Relaxed surfaces of Zr2CuGe4 (Amm2)

Miller indices refer to the conventional cell with roughly a = 3.9 Å, b = 3.9 Å, c = 16.2 Å. A slab's termination, or an adsorbate's site, needn't be the most stable one. Unless it was free, the lattice is the bulk crystal's, which may come from another functional.

A (113) slab (5 Cu, 20 Ge and 10 Zr atoms), relaxed in r2SCAN with the first 9 atoms held:
35
Lattice="5.5481 0 0 1.5709 8.9917 0 0 0 25.864" pbc="T T F"
Ge 2.652 5.15 10.992
Cu 5.303 1.885 12.415
Zr 2.529 2.895 12.941
Ge 1.203 5.826 12.907
Ge 1.081 0.001 12.995
Ge 3.855 0.04 13.015
Zr 3.977 6.445 13.23
Ge 5.303 3.869 13.449
Cu 2.406 0.604 14.872
Ge 1.828 2.47 7.341
Cu 5.975 4.199 7.921
Ge 5.586 6.471 7.974
Ge 1.61 8.31 7.955
Ge 4.164 2.761 8.113
Zr 2.864 5.612 8.298
Zr 2.787 0.047 8.526
Cu 2.27 3.226 9.714
Ge 4.112 1.511 10.392
Ge 4.267 6.963 10.386
Ge 1.336 1.277 10.648
Zr 5.299 4.211 10.643
Zr 1.394 7.765 10.808
Ge 3.956 4.746 15.33
Zr 5.205 1.649 15.38
Zr 1.2 5.248 15.635
Ge 5.531 7.862 15.593
Ge 2.543 7.796 15.728
Ge 2.472 2.674 15.838
Zr 2.468 0.389 17.658
Zr 3.991 3.958 17.822
Ge 5.298 6.607 17.915
Ge 1.246 3.253 18.029
Ge 2.759 6.503 18.083
Ge 5.086 1.466 18.314
Cu 6.854 8.223 18.629

A (102) slab (4 Cu, 16 Ge and 8 Zr atoms), relaxed in r2SCAN with the first 10 atoms held:
28
Lattice="3.8355 0 0 1.9177 8.9241 0 0 0 28.3213" pbc="T T F"
Zr 1.918 6.63 12.062
Zr 1.918 2.798 12.379
Ge 3.835 8.551 13.028
Ge 3.835 5.105 13.539
Cu 3.835 0.879 13.658
Ge 3.835 2.878 14.663
Ge 1.918 7.689 14.839
Zr 1.918 4.829 15.644
Zr 1.918 0.997 15.961
Ge 3.835 6.75 16.61
Ge 3.835 2.777 7.371
Ge 3.834 6.358 7.63
Ge 1.918 1.519 8.52
Zr 1.918 8.234 8.741
Zr 1.917 4.602 8.977
Cu 3.836 2.383 9.865
Ge 3.836 6.752 10.064
Ge 3.834 4.393 11.048
Ge 3.833 0.539 11.269
Ge 3.835 3.582 17.24
Cu 1.918 7.939 17.212
Ge 3.835 1.181 18.084
Ge 1.917 6.011 18.809
Zr 1.917 3.121 19.186
Zr 3.836 8.315 19.201
Ge 3.835 5.485 20.438
Ge 3.835 1.237 20.563
Cu 1.917 7.415 20.896
